Relaxed structures: Cmcm Ca3VN3(010) on R-3m B(10-11)

1 cell of Ca3VN3(010) on 2 of B(10-11), with [001] along [1-10-1]; the film is strained by +2.0% and −1.4% in the plane and −0.1% along its normal. The learned potential PET-MAD placed the film on the substrate, for up to three pairs of terminations. DFT then relaxed up to 6 Å on each side of the interface, with the rest of the substrate held and the rest of the film rigid, and the same atoms of each slab alone.

The interface (96 B, 30 Ca, 30 N and 10 V atoms), relaxed in r2SCAN+rVV10:
166
Lattice="2.448 4.4025 0 -7.344 4.4025 0 0 0 53.76" pbc="T T F"
B -2.446 2.673 7.034
B -4.895 5.48 6.985
B 0.001 5.48 6.985
B -4.894 7.075 7.034
B -0.899 1.881 7.423
B 0.896 1.88 7.421
B -3.347 6.283 7.423
B -1.552 6.282 7.421
B -3.322 3.313 8.347
B -1.572 3.313 8.348
B 1.574 3.313 8.347
B -5.786 4.809 8.281
B -4.008 4.809 8.282
B -0.89 4.809 8.281
B 0.888 4.809 8.282
B -4.02 7.715 8.348
B -1.005 1.838 9.213
B 1.007 1.838 9.213
B -3.453 6.241 9.213
B -1.441 6.24 9.213
B -4.896 5.313 9.697
B 0 5.313 9.697
B -2.448 2.693 9.784
B -4.896 7.095 9.784
B 0.001 2.365 10.82
B -2.447 6.767 10.82
B -4.896 4.169 10.913
B 0 4.169 10.913
B -3.453 3.222 11.396
B -1.443 3.222 11.396
B 1.443 3.222 11.396
B -3.891 7.624 11.396
B -0.871 1.752 12.243
B 0.871 1.753 12.243
B -3.319 6.155 12.243
B -1.577 6.155 12.243
B -5.767 4.649 12.323
B -4.025 4.649 12.323
B -0.871 4.649 12.323
B 0.871 4.649 12.323
B -3.453 3.18 13.17
B -1.443 3.18 13.17
B 1.443 3.18 13.17
B -3.891 7.583 13.17
B 0 2.237 13.672
B -2.448 6.639 13.672
B -4.896 4.024 13.763
B 0 4.024 13.763
B -2.448 3.739 14.818
B -4.896 8.141 14.818
B 0 1.123 14.91
B -2.448 5.526 14.91
B -5.901 4.583 15.412
B -3.891 4.583 15.412
B -1.005 4.583 15.412
B 1.005 4.583 15.412
B -0.871 1.608 16.339
B 0.871 1.608 16.339
B -3.319 3.114 16.258
B -1.577 3.114 16.258
B 1.577 3.114 16.258
B -3.319 6.01 16.339
B -1.577 6.01 16.339
B -4.025 7.516 16.258
B -5.901 4.541 17.185
B -3.891 4.541 17.185
B -1.005 4.541 17.185
B 1.005 4.541 17.185
B -2.462 3.607 17.687
B -4.88 7.993 17.691
B 0.008 0.987 17.779
B -2.451 5.384 17.776
B -0.056 5.109 18.773
B -2.494 2.509 18.938
B -4.856 5.066 18.866
B -4.843 6.88 18.945
B -1.043 1.546 19.303
B -6.283 5.91 19.359
B -3.445 5.933 19.474
B -1.467 5.949 19.46
B 0.867 4.468 20.13
B -0.848 4.462 20.248
B -1.562 2.963 20.33
B 1.547 2.964 20.295
B -3.303 2.965 20.435
B -5.756 4.464 20.356
B -4.023 4.47 20.372
B -4.056 7.363 20.468
B -0.915 1.472 21.015
B -6.498 5.918 21.057
B -3.316 5.852 21.188
B -1.448 5.872 21.228
B 0.13 5.013 21.533
B -2.319 2.297 21.841
B -4.855 5.011 21.872
B -5.341 6.894 21.921
Ca 0.144 0.94 23.262
N -4.802 4.34 23.255
N -5.643 7.417 23.339
N -2.097 2.595 23.353
Ca -3.494 6.498 23.58
Ca -0.626 4.453 23.651
V -3.45 3.444 24.142
V 1.597 3.172 25.19
N 0.218 4.115 25.934
N -3.416 3.361 25.956
N -4.341 6.839 26.02
Ca -1.284 2.057 26.134
Ca -5.516 4.593 26.176
Ca -2.158 5.546 26.243
Ca -3.366 3.319 28.417
Ca -0.048 4.292 28.487
Ca -4.238 6.753 28.487
N -1.104 1.975 28.577
N -5.637 4.667 28.579
N -2.144 5.521 28.6
V 0.304 1.124 29.324
V -2.145 5.522 30.416
N 0.304 1.118 31.14
N -0.74 4.668 31.165
N -3.549 6.38 31.159
Ca -1.792 2.349 31.255
Ca 1.529 3.32 31.323
Ca -4.946 4.294 31.251
Ca 0.306 1.118 33.572
Ca -0.566 4.552 33.642
Ca -3.72 6.493 33.642
N -1.965 2.466 33.734
N -4.776 4.176 33.732
N 1.528 3.319 33.755
V -3.368 3.325 34.479
V 1.527 3.32 35.571
N -3.368 3.319 36.295
N 0.123 4.179 36.314
N -4.412 6.869 36.32
Ca -1.274 2.092 36.406
Ca -5.464 4.551 36.41
Ca -2.143 5.522 36.478
Ca -3.366 3.319 38.727
Ca -0.048 4.292 38.797
Ca -4.238 6.753 38.796
N -1.104 1.975 38.887
N -5.637 4.667 38.889
N -2.144 5.521 38.91
V 0.304 1.124 39.634
V -2.145 5.522 40.726
N 0.304 1.118 41.45
N -0.74 4.668 41.475
N -3.549 6.38 41.469
Ca -1.792 2.349 41.565
Ca 1.529 3.32 41.633
Ca -4.946 4.294 41.56
Ca 0.309 1.118 43.847
Ca -0.561 4.568 43.942
Ca -3.722 6.476 43.94
N -1.945 2.448 44.014
N 1.529 3.321 44.02
N -4.792 4.195 44.009
V -3.365 3.327 44.703
V 1.534 3.322 45.829
Ca -1.355 2.133 46.544
N -3.373 3.316 46.49
N 0.089 4.208 46.467
N -4.377 6.818 46.465
Ca -5.381 4.51 46.55
Ca -2.143 5.522 46.845

The strained slab of Cmcm Ca3VN3(010) alone (30 Ca, 30 N and 10 V atoms), relaxed in r2SCAN+rVV10:
70
Lattice="2.448 4.4025 0 -7.344 4.4025 0 0 0 38.4" pbc="T T F"
Ca 0.345 1.072 7.377
N -1.895 2.374 7.718
N 1.566 3.271 7.702
N -4.765 4.171 7.716
Ca -0.455 4.472 7.665
Ca -3.752 6.481 7.665
V -3.327 3.276 8.373
V 1.569 3.275 9.491
N -3.328 3.276 10.178
N 0.145 4.149 10.191
N -4.352 6.803 10.191
Ca -1.231 2.025 10.277
Ca -5.424 4.526 10.279
Ca -2.103 5.477 10.377
Ca -3.326 3.274 12.593
Ca -0.008 4.247 12.664
Ca -4.198 6.709 12.663
N -1.064 1.93 12.753
N -5.597 4.623 12.755
N -2.104 5.476 12.776
V 0.344 1.079 13.5
V -2.105 5.477 14.592
N 0.344 1.073 15.317
N -0.7 4.623 15.341
N -3.509 6.335 15.335
Ca -1.752 2.305 15.431
Ca -4.906 4.249 15.427
Ca 1.569 3.276 15.499
Ca 0.346 1.073 17.748
Ca -0.526 4.507 17.818
Ca -3.68 6.448 17.819
N -1.925 2.421 17.91
N 1.567 3.275 17.931
N -4.736 4.132 17.908
V -3.328 3.28 18.655
V 1.567 3.276 19.747
N -3.328 3.274 20.471
N 0.163 4.134 20.49
N -4.372 6.824 20.496
Ca -1.234 2.048 20.582
Ca -5.424 4.506 20.586
Ca -2.103 5.477 20.654
Ca -3.326 3.274 22.903
Ca -0.008 4.247 22.973
Ca -4.198 6.709 22.973
N -1.064 1.93 23.063
N -5.597 4.623 23.065
N -2.104 5.476 23.086
V 0.344 1.079 23.81
V -2.105 5.477 24.902
N 0.344 1.073 25.626
N -3.509 6.335 25.645
Ca -1.752 2.305 25.741
Ca -4.906 4.249 25.737
N -0.7 4.623 25.651
Ca 1.569 3.276 25.809
Ca 0.349 1.074 28.023
Ca -0.521 4.523 28.118
Ca -3.682 6.431 28.116
N -1.905 2.404 28.19
N 1.569 3.276 28.196
N -4.752 4.15 28.185
V -3.325 3.282 28.879
V 1.574 3.278 30.005
N 0.129 4.163 30.643
N -4.337 6.774 30.641
Ca -1.315 2.089 30.721
N -3.333 3.271 30.666
Ca -5.341 4.465 30.727
Ca -2.103 5.477 31.021
